Relaxed structures from a DFT study of interstitial H in amorphous In-Ga-Zn oxide (In:Ga:Zn = 3:1:2)

They can include metastable forms and reference structures, such as a clean host or a free molecule. Learned potentials proposed many of the starting structures, and made any amorphous part.

A periodic cell (Ga12HIn36O96Zn24, charge +1), relaxed in r2SCAN:
169
Lattice="12.8884 0 0 0 12.8884 0 0 0 12.8884" pbc="T T T"
In 1.308 5.567 0.009
Zn 3.518 1.246 0.128
O 3.348 5.774 0.108
In 0.556 12.341 0.055
O 9.079 0.291 0.243
In 9.185 5.139 0.175
O 9.754 10.324 0.18
O 12.703 9.821 0.408
O 4.376 2.934 0.526
In 6.508 3.049 0.549
O 10.488 6.99 0.488
O 8.634 2.809 0.812
O 4.763 10.446 1.1
O 1.965 1.01 1.188
O 0.432 7.164 1.215
O 7.885 7.608 1.325
Zn 11.206 10.765 1.345
In 6.385 9.161 1.42
Ga 5.633 12.249 1.391
In 0.354 2.381 1.511
O 0.294 4.496 1.515
Zn 6.543 6.035 1.613
O 5.064 7.382 1.649
In 1.396 9.033 1.64
O 7.335 11.412 1.575
Ga 8.389 1.214 1.777
O 12.379 12.357 1.836
O 6.536 1.15 1.951
O 11.185 2.117 2.096
In 11.745 6.016 2.119
O 2.168 10.947 2.069
O 9.75 5.178 2.247
O 6.054 4.275 2.291
Zn 4.188 3.693 2.396
Zn 2.911 0.966 2.927
O 3.011 5.108 2.92
O 4.58 12.443 2.929
In 9.034 7.148 3.013
O 9.136 0.37 3.197
In 3.957 10.376 3.175
O 10.477 10.956 3.167
Zn 11.073 0.287 3.264
O 2.736 8.457 3.266
O 1.135 2.479 3.445
O 6.016 9.659 3.393
In 8.399 11.131 3.404
In 10.351 3.465 3.536
In 4.002 6.786 3.485
O 10.998 7.438 3.547
O 0.127 9.662 3.525
In 0.754 11.693 3.463
O 8.341 2.992 3.634
O 4.155 2.246 3.769
In 1.198 4.573 3.79
O 7.252 6.375 3.752
O 11.943 4.794 3.949
In 5.758 0.851 4.028
O 8.739 9.068 4.107
In 6.916 4.267 4.289
O 2.211 0.003 4.439
In 11.011 9.43 4.47
O 12.384 0.03 4.745
O 1.076 6.487 4.821
In 6.778 8.367 4.797
O 7.309 12.266 4.772
Zn 8.48 1.392 4.856
In 1.3 8.665 4.958
O 5.084 4.672 5.123
O 10.275 2.028 5.193
Zn 11.893 6.412 5.19
O 3.679 10.319 5.243
O 4.826 7.434 5.297
In 0.932 1.708 5.351
O 6.671 2.001 5.54
Zn 3.785 3.278 5.49
O 1.962 3.909 5.708
O 12.1 8.268 5.911
O 1.114 10.57 6.172
In 2.958 11.968 6.24
O 7.335 7.223 6.434
Zn 4.135 8.893 6.429
O 6.517 9.773 6.428
Ga 6.654 11.575 6.379
O 5.143 12.674 6.42
O 10.612 5.642 6.473
O 10.764 10.573 6.454
In 2.051 5.919 6.628
O 12.547 2.807 6.708
O 7.543 4.617 6.679
In 5.7 5.834 6.75
In 12.524 11.996 6.718
O 2.228 8.085 6.808
Ga 10.832 2.168 6.905
Zn 8.852 6.171 6.872
O 1.452 0.497 6.973
Ga 5.645 1.503 7.026
O 3.955 2.158 7.115
H 11.031 5.568 7.346
Zn 10.898 8.709 7.374
Zn 9.673 11.822 7.449
O 11.09 0.449 7.647
O 3.825 5.632 7.661
O 7.807 12.116 7.714
O 0.533 5.495 8.001
In 1.004 9.375 7.965
O 9.663 2.97 8.054
Ga 7.91 3.527 8.105
Ga 0.4 3.668 8.142
In 7.097 8.519 8.065
O 9.319 7.848 8.177
O 4.641 8.99 8.335
O 3.092 11.8 8.419
O 6.563 2.272 8.46
In 2.728 1.17 8.607
O 12.848 11.146 8.691
O 6.19 6.652 8.823
O 12.242 8.459 8.877
O 2.006 3.209 9.045
Zn 4.319 7.217 9.131
Zn 3.208 4.722 9.323
Ga 3.77 10.326 9.281
O 10.005 11.547 9.435
O 12.17 3.114 9.54
O 10.864 5.785 9.505
Zn 12.667 6.533 9.454
Zn 8.026 11.349 9.544
O 8.098 4.388 9.734
O 7.481 9.539 9.732
In 11.47 0.361 9.783
O 0.902 0.753 9.81
O 2.11 9.562 9.769
Ga 9.773 7.192 9.852
O 4.391 1.128 10.025
In 10.215 3.811 10.013
Ga 5.626 2.504 10.091
O 2.918 6.482 10.12
In 11.45 10.212 10.083
Zn 1.305 11.697 10.1
O 4.918 4.208 10.406
O 10.043 1.622 10.74
In 6.698 5.755 10.71
O 4.721 10.665 10.807
In 0.759 2.518 10.884
Zn 2.078 7.992 10.937
O 10.578 8.54 10.986
Zn 6.092 9.255 11.017
Zn 5.394 12.549 10.965
O 8.539 6.811 11.178
O 12.181 11.83 11.238
O 7.415 12.193 11.197
Zn 8.272 1.063 11.31
O 0.441 6.848 11.311
O 6.727 2.163 11.505
O 5.448 7.474 11.53
O 2.178 11.838 11.827
O 1.868 3.72 12.039
Zn 3.798 4.178 12.031
O 10.609 4.048 12.086
O 12.585 1.569 12.518
In 12.068 8.018 12.489
In 8.962 8.418 12.523
O 7.279 9.703 12.484
Zn 3.505 10.673 12.536
O 7.089 5.067 12.746
O 2.8 8.657 12.712
In 10.516 2.049 12.847
Ga 8.279 11.418 12.779
O 4.851 12.861 12.769
Ga 4.167 7.367 12.852

A periodic cell (Ga12HIn36O96Zn24, charge +1), relaxed in HSE06:
169
Lattice="12.8884 0 0 0 12.8884 0 0 0 12.8884" pbc="T T T"
In 0.533 12.389 0.03
O 3.322 5.777 0.126
O 9.096 0.261 0.243
Zn 3.534 1.278 0.162
In 9.209 5.161 0.172
O 9.733 10.31 0.178
O 12.68 9.784 0.415
O 4.408 2.957 0.534
O 10.479 6.992 0.465
In 6.537 3.053 0.553
O 8.643 2.768 0.85
O 4.755 10.451 1.098
O 1.971 1.042 1.212
O 0.428 7.155 1.202
O 7.883 7.621 1.307
Zn 11.199 10.766 1.327
In 6.362 9.152 1.41
Ga 5.615 12.229 1.388
In 0.356 2.39 1.54
O 0.294 4.492 1.492
Zn 6.543 6.052 1.566
O 5.05 7.375 1.623
In 1.375 9.035 1.637
O 7.329 11.416 1.575
Ga 8.386 1.149 1.756
O 12.383 12.352 1.818
O 6.542 1.148 1.948
O 11.191 2.112 2.105
In 11.76 6.022 2.112
O 2.165 10.93 2.079
O 9.775 5.192 2.227
O 6.078 4.297 2.275
Zn 4.216 3.706 2.417
O 4.578 12.444 2.928
Zn 2.932 0.949 2.951
O 3.038 5.114 2.975
In 9.041 7.173 2.978
In 3.943 10.383 3.182
O 10.456 10.981 3.156
Zn 11.052 0.278 3.28
O 9.096 0.404 3.251
O 2.694 8.472 3.269
In 3.976 6.841 3.449
O 5.946 9.574 3.371
In 8.389 11.138 3.404
In 0.75 11.699 3.441
O 1.111 2.502 3.48
In 10.38 3.483 3.524
O 10.991 7.46 3.506
O 0.113 9.685 3.536
O 8.379 3.111 3.722
O 7.275 6.415 3.732
O 4.181 2.236 3.771
In 1.22 4.582 3.824
O 11.962 4.811 3.923
In 5.792 0.847 3.995
O 8.723 9.082 4.08
In 6.926 4.36 4.254
In 10.999 9.448 4.445
O 2.194 12.877 4.443
O 12.387 0.011 4.747
O 7.184 12.158 4.716
O 1.068 6.493 4.832
In 6.773 8.355 4.791
Zn 8.504 1.507 4.88
In 1.262 8.667 4.965
O 10.327 2.048 5.193
O 5.145 4.619 5.178
Zn 11.883 6.424 5.166
O 3.677 10.335 5.245
In 0.912 1.678 5.35
O 4.814 7.406 5.271
Zn 3.804 3.259 5.506
O 6.694 1.889 5.566
O 1.995 3.94 5.722
O 12.07 8.281 5.871
O 1.112 10.562 6.197
In 2.952 11.961 6.257
O 7.322 7.206 6.425
Zn 4.127 8.877 6.403
O 6.507 9.732 6.425
O 10.773 10.584 6.432
Ga 6.628 11.535 6.371
O 10.612 5.656 6.455
O 5.123 12.609 6.549
In 2.062 5.934 6.625
O 12.575 2.8 6.723
O 7.553 4.619 6.742
In 12.527 11.983 6.72
In 5.712 5.816 6.77
O 2.206 8.092 6.796
Ga 10.856 2.173 6.915
Zn 8.847 6.158 6.894
O 1.464 0.494 6.969
Ga 5.661 1.445 7.056
O 3.981 2.128 7.12
H 11.042 5.566 7.316
Zn 10.899 8.723 7.356
Zn 9.685 11.826 7.442
O 11.11 0.45 7.652
O 3.831 5.659 7.664
O 7.815 12.075 7.677
O 0.563 5.503 8.006
In 1.011 9.381 7.976
O 9.678 2.96 8.066
Ga 7.919 3.509 8.136
Ga 0.426 3.68 8.143
In 7.096 8.502 8.053
O 9.316 7.856 8.166
O 4.613 8.993 8.322
O 6.577 2.251 8.477
O 3.032 11.793 8.459
In 2.735 1.183 8.602
O 12.842 11.148 8.698
O 6.197 6.652 8.83
O 12.239 8.471 8.856
O 2.022 3.204 9.036
Zn 4.317 7.218 9.116
Zn 3.225 4.723 9.324
Ga 3.757 10.318 9.281
Zn 12.65 6.535 9.441
O 10.01 11.534 9.424
O 10.848 5.798 9.509
Zn 8.026 11.338 9.524
O 12.192 3.179 9.552
O 7.452 9.537 9.705
In 11.46 0.339 9.785
O 0.883 0.776 9.811
O 8.112 4.369 9.761
Ga 9.773 7.217 9.842
O 2.105 9.541 9.765
O 4.4 1.127 10.015
In 10.228 3.819 10.014
Ga 5.637 2.496 10.104
In 11.459 10.218 10.081
Zn 1.334 11.724 10.069
O 2.952 6.474 10.153
O 4.935 4.199 10.415
In 6.716 5.755 10.704
O 10.069 1.614 10.754
O 4.704 10.658 10.806
In 0.749 2.53 10.881
Zn 2.07 7.978 10.935
O 10.589 8.553 10.977
Zn 6.086 9.249 11.011
Zn 5.381 12.54 10.976
O 8.531 6.845 11.155
O 12.156 11.836 11.243
O 7.422 12.184 11.188
Zn 8.284 1.052 11.314
O 0.431 6.844 11.307
O 6.74 2.157 11.518
O 5.459 7.46 11.544
O 2.142 11.831 11.836
O 1.874 3.735 11.998
Zn 3.805 4.193 12.042
O 10.584 4.037 12.084
O 12.591 1.597 12.536
In 12.061 8.003 12.482
In 8.954 8.423 12.51
O 7.266 9.698 12.488
Zn 3.478 10.664 12.536
O 7.132 5.061 12.736
O 2.791 8.651 12.712
Ga 4.15 7.358 12.831
Ga 8.265 11.402 12.771
O 4.843 12.872 12.777
In 10.518 2.056 12.858
In 1.296 5.557 12.878

A periodic cell (Ga12HIn36O96Zn24, net moment 1 μB), relaxed in r2SCAN:
169
Lattice="12.8884 0 0 0 12.8884 0 0 0 12.8884" pbc="T T T"
In 10.503 2.059 0.011
In 1.302 5.603 0.03
O 3.338 5.826 0.008
In 9.178 5.162 0.074
In 0.549 12.359 0.128
Zn 3.488 1.241 0.166
O 9.787 10.36 0.212
O 9.063 0.336 0.324
O 10.574 6.99 0.415
O 4.342 2.942 0.545
In 6.478 3.033 0.521
O 12.757 9.868 0.475
O 8.588 2.838 0.704
O 4.792 10.439 1.134
O 1.942 1.031 1.245
O 0.451 7.193 1.237
O 7.974 7.586 1.398
Zn 11.228 10.771 1.396
Ga 5.654 12.236 1.442
Zn 6.525 6.051 1.511
O 5.096 7.433 1.498
In 6.442 9.152 1.48
In 0.328 2.428 1.564
O 0.325 4.554 1.593
O 7.348 11.354 1.62
In 1.467 9.009 1.682
O 6.525 1.102 1.947
Ga 8.392 1.365 1.921
O 12.373 12.385 1.907
O 9.752 5.153 2.097
In 11.699 6.049 2.085
O 11.148 2.219 2.169
O 2.169 10.935 2.154
O 6.094 4.258 2.255
Zn 4.208 3.707 2.434
Zn 2.914 0.969 2.964
O 3.11 5.188 2.966
O 4.591 12.43 2.989
O 9.205 0.267 3.177
In 8.887 6.925 3.218
O 2.895 8.376 3.25
In 3.98 10.357 3.199
O 10.529 10.85 3.204
Zn 11.114 0.436 3.278
O 8.249 2.699 3.432
O 6.002 9.68 3.447
In 8.464 11.097 3.424
O 1.152 2.549 3.468
In 4.361 6.735 3.53
O 10.937 7.386 3.54
In 0.72 11.668 3.531
In 10.182 3.622 3.631
O 6.71 6.581 3.586
O 0.195 9.595 3.616
O 4.156 2.258 3.794
In 1.25 4.664 3.779
In 5.773 0.881 4.03
O 11.942 4.843 4.027
In 6.998 4.229 4.228
O 8.723 9.007 4.157
O 2.193 0.008 4.464
In 11.013 9.329 4.473
O 8.91 5.197 4.572
O 12.376 0.092 4.775
O 7.385 12.255 4.814
Zn 8.497 1.248 4.864
O 1.021 6.545 4.872
In 6.758 8.413 4.875
In 1.546 8.706 4.951
O 5.173 4.676 5.086
O 10.176 2.123 5.236
Zn 11.862 6.409 5.179
O 3.55 10.235 5.273
In 0.952 1.778 5.37
Zn 3.824 3.354 5.538
O 4.82 7.455 5.482
O 6.694 1.996 5.553
O 1.972 3.937 5.697
O 11.946 8.147 5.981
O 1.073 10.584 6.2
In 2.96 11.986 6.243
Zn 8.912 5.846 6.406
H 10.59 5.975 6.362
O 7.475 7.167 6.399
Ga 6.687 11.574 6.412
O 5.16 12.657 6.392
O 6.52 9.768 6.519
O 10.792 10.573 6.482
Zn 4.173 8.927 6.567
O 12.525 2.846 6.72
In 2.064 5.947 6.662
In 12.523 12.043 6.739
In 5.725 5.839 6.776
Ga 10.813 2.193 6.925
O 7.467 4.564 6.857
O 2.215 8.101 6.874
O 1.437 0.532 6.982
Ga 5.651 1.499 7.022
O 3.955 2.134 7.109
Zn 10.879 8.769 7.445
Zn 9.686 11.821 7.473
O 3.842 5.454 7.581
O 11.068 0.478 7.661
O 7.826 12.15 7.738
O 0.544 5.5 8.019
In 1.02 9.429 8.004
O 9.683 3.049 8.08
In 7.276 8.44 8.063
Ga 7.896 3.49 8.234
Ga 0.391 3.683 8.168
O 9.383 7.941 8.293
O 4.608 9.055 8.441
O 3.121 11.849 8.396
O 6.549 2.209 8.507
In 2.709 1.182 8.626
O 12.826 11.196 8.716
O 6.218 6.672 8.818
O 12.274 8.494 8.912
O 1.998 3.221 9.077
Zn 3.216 4.766 9.292
Ga 3.766 10.415 9.338
Zn 12.675 6.553 9.447
Zn 4.442 7.329 9.354
O 10.003 11.583 9.46
O 12.175 3.081 9.555
O 10.897 5.802 9.649
Zn 8.024 11.383 9.578
O 7.454 9.583 9.696
In 11.468 0.387 9.808
O 0.89 0.76 9.842
O 2.082 9.679 9.828
O 8.09 4.293 9.885
Ga 9.814 7.212 9.922
O 2.856 6.563 9.97
O 4.322 1.146 10.085
Ga 5.572 2.503 10.099
In 10.252 3.821 10.05
In 11.438 10.241 10.1
Zn 1.253 11.708 10.197
O 4.9 4.221 10.412
In 6.715 5.755 10.694
O 10.037 1.627 10.773
In 0.756 2.522 10.922
Zn 2.067 8.035 10.91
O 4.736 10.741 10.853
O 10.595 8.589 11.033
Zn 6.126 9.333 11.032
Zn 5.428 12.627 11.044
O 8.551 6.814 11.231
O 0.467 6.883 11.319
O 12.195 11.843 11.272
O 7.435 12.193 11.257
Zn 8.273 1.089 11.406
O 5.36 7.524 11.368
O 6.631 2.067 11.519
O 2.181 11.903 11.897
Zn 3.77 4.171 12.038
O 1.833 3.734 12.094
O 10.669 4.042 12.111
In 12.131 8.088 12.496
O 7.317 9.669 12.515
O 12.579 1.583 12.578
In 9.025 8.423 12.622
Zn 3.54 10.746 12.578
O 7.045 5.075 12.703
O 2.786 8.711 12.688
Ga 4.153 7.43 12.788
Ga 8.31 11.451 12.846
O 4.805 12.832 12.836

A periodic cell (Ga12HIn36O96Zn24, net moment 1 μB), relaxed in HSE06:
169
Lattice="12.8884 0 0 0 12.8884 0 0 0 12.8884" pbc="T T T"
In 10.518 2.059 0.022
In 9.189 5.152 0.074
O 3.358 5.787 0.115
In 0.544 12.432 0.13
Zn 3.484 1.238 0.164
O 9.794 10.354 0.159
O 9.086 0.327 0.377
O 10.57 6.936 0.357
O 4.363 2.923 0.549
In 6.495 3.037 0.522
O 12.741 9.799 0.498
O 8.602 2.824 0.736
O 4.793 10.447 1.134
O 0.492 7.153 1.173
O 1.944 1.045 1.275
O 8.003 7.617 1.398
Zn 11.227 10.767 1.354
Ga 5.66 12.242 1.436
O 0.358 4.511 1.476
Zn 6.571 6.073 1.48
O 5.116 7.412 1.519
In 6.44 9.15 1.452
In 0.324 2.423 1.62
In 1.507 8.969 1.59
O 7.343 11.35 1.612
Ga 8.411 1.373 1.947
O 12.378 12.367 1.911
O 6.551 1.111 1.97
In 11.745 5.986 1.972
O 9.768 5.153 2.105
O 11.145 2.191 2.19
O 6.082 4.287 2.211
O 2.124 10.866 2.213
Zn 4.222 3.69 2.434
Zn 2.929 0.932 2.994
O 3.134 5.169 3.009
O 4.587 12.432 2.973
In 9.005 6.944 3.173
O 2.871 8.395 3.191
In 3.994 10.369 3.171
O 10.468 10.915 3.154
O 9.129 0.337 3.31
Zn 11.073 0.385 3.287
O 11.039 7.498 3.332
O 5.945 9.533 3.418
In 8.423 11.126 3.421
O 1.167 2.563 3.516
O 8.265 2.826 3.478
In 4.28 6.8 3.452
In 0.693 11.651 3.541
In 10.245 3.651 3.648
O 6.909 6.505 3.586
O 4.187 2.229 3.797
In 1.299 4.671 3.816
O 12.034 4.84 3.89
O 0.121 9.628 3.869
In 5.812 0.863 4.006
In 7.039 4.379 4.113
O 8.742 9.007 4.172
In 10.952 9.39 4.431
O 2.178 12.853 4.482
O 9.191 5.301 4.699
O 7.159 12.081 4.724
O 12.363 0.068 4.8
In 6.791 8.335 4.844
Zn 8.51 1.426 4.921
Zn 11.988 6.494 4.872
O 1.047 6.664 4.887
In 1.71 8.812 4.956
O 5.262 4.603 5.12
O 3.526 10.213 5.241
O 10.236 2.184 5.254
In 0.912 1.712 5.355
O 4.816 7.405 5.398
Zn 3.86 3.304 5.525
O 6.726 1.798 5.625
O 2.056 4.047 5.715
H 10.026 7.474 5.882
O 10.957 7.701 5.995
O 1.126 10.605 6.299
In 2.961 11.965 6.281
O 7.434 7.123 6.428
O 10.876 10.535 6.436
Ga 6.645 11.481 6.393
Zn 8.684 5.665 6.457
Zn 4.291 8.935 6.525
O 6.431 9.667 6.493
O 5.118 12.532 6.587
O 12.564 2.849 6.713
In 2.07 6.001 6.664
In 5.682 5.792 6.785
In 12.569 12.044 6.78
Ga 10.853 2.204 6.949
O 2.217 8.133 6.89
O 1.461 0.542 6.986
O 7.343 4.437 6.977
Ga 5.67 1.383 7.09
O 4.01 2.112 7.124
Zn 9.739 11.81 7.443
Zn 10.828 8.907 7.571
O 7.869 12.037 7.645
O 11.091 0.478 7.663
O 3.831 5.636 7.689
O 0.567 5.519 8.012
O 9.695 3.068 8.075
In 7.226 8.415 8.089
In 1.087 9.464 8.071
Ga 0.427 3.705 8.151
Ga 7.889 3.39 8.328
O 9.312 8.021 8.35
O 4.556 9.024 8.438
O 3.032 11.819 8.464
In 2.724 1.193 8.627
O 6.586 2.079 8.581
O 6.221 6.651 8.831
O 12.288 8.501 8.819
O 12.821 11.201 8.77
O 2.017 3.208 9.027
Zn 4.38 7.248 9.235
Zn 3.205 4.738 9.341
Zn 12.626 6.561 9.408
Ga 3.772 10.394 9.358
O 10.028 11.551 9.431
O 12.197 3.157 9.546
Zn 8.044 11.376 9.548
O 10.843 5.818 9.574
O 7.328 9.642 9.647
In 11.469 0.362 9.818
O 0.866 0.784 9.841
O 8.108 4.26 9.932
Ga 9.782 7.228 9.919
O 2.096 9.658 9.887
O 4.322 1.12 10.092
Ga 5.574 2.464 10.135
In 10.271 3.838 10.052
O 2.942 6.491 10.162
In 11.463 10.261 10.17
Zn 1.302 11.751 10.194
O 4.934 4.189 10.411
In 6.719 5.752 10.698
O 10.066 1.618 10.784
In 0.733 2.533 10.912
Zn 2.073 8.008 10.926
O 4.732 10.729 10.867
O 10.625 8.581 11.017
Zn 6.113 9.292 11.045
Zn 5.451 12.6 11.053
O 8.537 6.837 11.224
O 7.476 12.195 11.247
O 0.449 6.876 11.273
O 12.177 11.87 11.319
Zn 8.296 1.087 11.431
O 5.425 7.483 11.436
O 6.646 2.054 11.551
O 1.896 3.772 11.936
O 2.166 11.912 11.934
O 10.658 4.029 12.109
Zn 3.823 4.183 12.057
In 12.129 8.046 12.483
O 7.326 9.671 12.511
O 12.597 1.619 12.602
In 9.029 8.419 12.611
Zn 3.549 10.744 12.559
O 7.086 5.063 12.698
O 2.827 8.682 12.697
In 1.33 5.574 12.827
Ga 4.173 7.373 12.783
Ga 8.316 11.444 12.837
O 4.819 12.839 12.839

A periodic cell (Ga12HIn36O96Zn24, charge -1), relaxed in r2SCAN:
169
Lattice="12.8884 0 0 0 12.8884 0 0 0 12.8884" pbc="T T T"
In 10.499 2.066 0.002
In 1.304 5.6 0.039
O 3.343 5.816 0.034
In 9.178 5.183 0.055
In 0.533 12.337 0.111
Zn 3.485 1.246 0.157
O 9.784 10.361 0.242
O 9.067 0.328 0.315
O 10.584 7.004 0.427
O 4.341 2.947 0.533
In 6.479 3.038 0.52
O 12.777 9.881 0.483
O 8.584 2.828 0.69
O 4.78 10.434 1.148
O 1.939 1.03 1.232
O 0.455 7.191 1.265
O 7.959 7.571 1.388
Zn 11.239 10.756 1.42
Ga 5.637 12.224 1.435
Zn 6.497 6.056 1.518
O 5.068 7.444 1.509
In 6.432 9.145 1.483
In 0.311 2.408 1.568
O 0.323 4.534 1.567
O 7.336 11.359 1.614
In 1.478 9.012 1.71
O 6.518 1.1 1.914
Ga 8.391 1.351 1.908
O 12.388 12.379 1.91
O 9.747 5.138 2.062
In 11.693 6.035 2.111
O 11.13 2.19 2.154
O 2.192 10.936 2.176
O 6.085 4.258 2.253
Zn 4.19 3.731 2.413
Zn 2.909 0.973 2.955
O 3.095 5.194 2.985
O 4.59 12.442 2.986
O 9.192 0.25 3.169
In 8.854 6.888 3.212
In 3.984 10.36 3.249
O 10.511 10.865 3.211
Zn 11.102 0.394 3.267
O 2.854 8.395 3.344
O 8.225 2.663 3.413
O 6.019 9.685 3.447
In 8.435 11.091 3.428
O 1.156 2.531 3.459
O 0.15 9.604 3.547
In 0.738 11.662 3.545
In 10.154 3.611 3.606
O 6.665 6.607 3.584
In 4.338 6.752 3.559
O 10.885 7.362 3.557
O 4.16 2.27 3.77
In 1.22 4.641 3.779
In 5.787 0.905 3.992
O 11.915 4.803 3.98
O 8.715 9.013 4.138
In 6.976 4.2 4.232
O 2.201 0.025 4.468
O 8.854 5.158 4.517
In 10.969 9.315 4.459
O 12.38 0.094 4.765
O 7.357 12.277 4.811
Zn 8.491 1.233 4.86
O 1.021 6.456 4.898
In 6.766 8.419 4.895
In 1.306 8.592 4.966
O 5.162 4.683 5.102
O 10.153 2.123 5.242
Zn 11.749 6.34 5.246
O 3.763 10.359 5.331
In 0.955 1.778 5.372
O 6.673 2.015 5.538
Zn 3.829 3.337 5.516
O 4.845 7.463 5.506
O 1.975 3.892 5.703
O 12.063 8.206 5.907
O 1.122 10.592 6.151
In 2.98 12.011 6.259
Zn 8.964 5.788 6.369
O 7.534 7.155 6.401
Ga 6.693 11.59 6.432
H 10.586 5.927 6.538
Zn 4.094 8.914 6.537
O 6.652 9.784 6.526
O 10.801 10.591 6.462
O 5.178 12.67 6.494
O 12.517 2.85 6.718
In 2.086 5.917 6.652
In 12.525 12.026 6.714
O 7.472 4.545 6.847
In 5.762 5.852 6.776
O 2.198 8.093 6.839
Ga 10.808 2.187 6.924
O 1.442 0.535 6.985
Ga 5.661 1.516 7.03
O 3.961 2.153 7.116
Zn 10.961 8.725 7.389
Zn 9.691 11.806 7.458
O 3.865 5.52 7.615
O 11.085 0.477 7.658
O 7.85 12.201 7.735
O 0.582 5.495 8.039
In 1.052 9.441 7.984
O 9.682 3.03 8.096
In 7.347 8.448 8.056
Ga 7.903 3.501 8.242
Ga 0.395 3.681 8.163
O 9.448 8.118 8.372
O 4.574 9.059 8.406
O 3.081 11.852 8.434
O 6.556 2.223 8.516
In 2.713 1.19 8.626
O 12.841 11.185 8.684
O 6.245 6.694 8.818
O 12.322 8.482 8.905
O 2.005 3.22 9.071
Zn 3.208 4.771 9.3
Zn 4.437 7.322 9.292
Ga 3.77 10.411 9.338
Zn 12.693 6.552 9.453
O 10.008 11.579 9.454
O 12.181 3.102 9.557
Zn 8.026 11.396 9.564
O 10.906 5.824 9.659
O 7.384 9.626 9.675
In 11.461 0.378 9.802
O 0.883 0.765 9.837
O 2.084 9.671 9.827
O 8.097 4.313 9.888
Ga 9.844 7.25 9.93
In 10.258 3.838 10.042
O 2.887 6.561 10.011
O 4.325 1.15 10.088
Ga 5.573 2.508 10.101
In 11.447 10.222 10.053
Zn 1.27 11.713 10.171
O 4.906 4.227 10.406
In 6.717 5.779 10.695
O 10.039 1.627 10.77
In 0.752 2.519 10.922
Zn 2.068 8.037 10.912
O 4.725 10.736 10.861
Zn 6.117 9.325 11.04
Zn 5.428 12.618 11.04
O 10.63 8.604 11.061
O 8.566 6.835 11.228
O 12.202 11.824 11.244
O 0.476 6.881 11.335
O 7.434 12.194 11.256
Zn 8.274 1.088 11.406
O 5.368 7.519 11.383
O 6.633 2.069 11.519
O 2.175 11.897 11.891
Zn 3.775 4.182 12.026
O 1.843 3.749 12.058
O 10.663 4.047 12.101
In 12.15 8.094 12.519
O 7.32 9.666 12.518
O 12.573 1.576 12.569
In 9.038 8.428 12.64
Zn 3.532 10.746 12.587
O 7.04 5.084 12.701
O 2.78 8.707 12.698
Ga 4.147 7.425 12.786
Ga 8.307 11.447 12.847
O 4.789 12.822 12.829
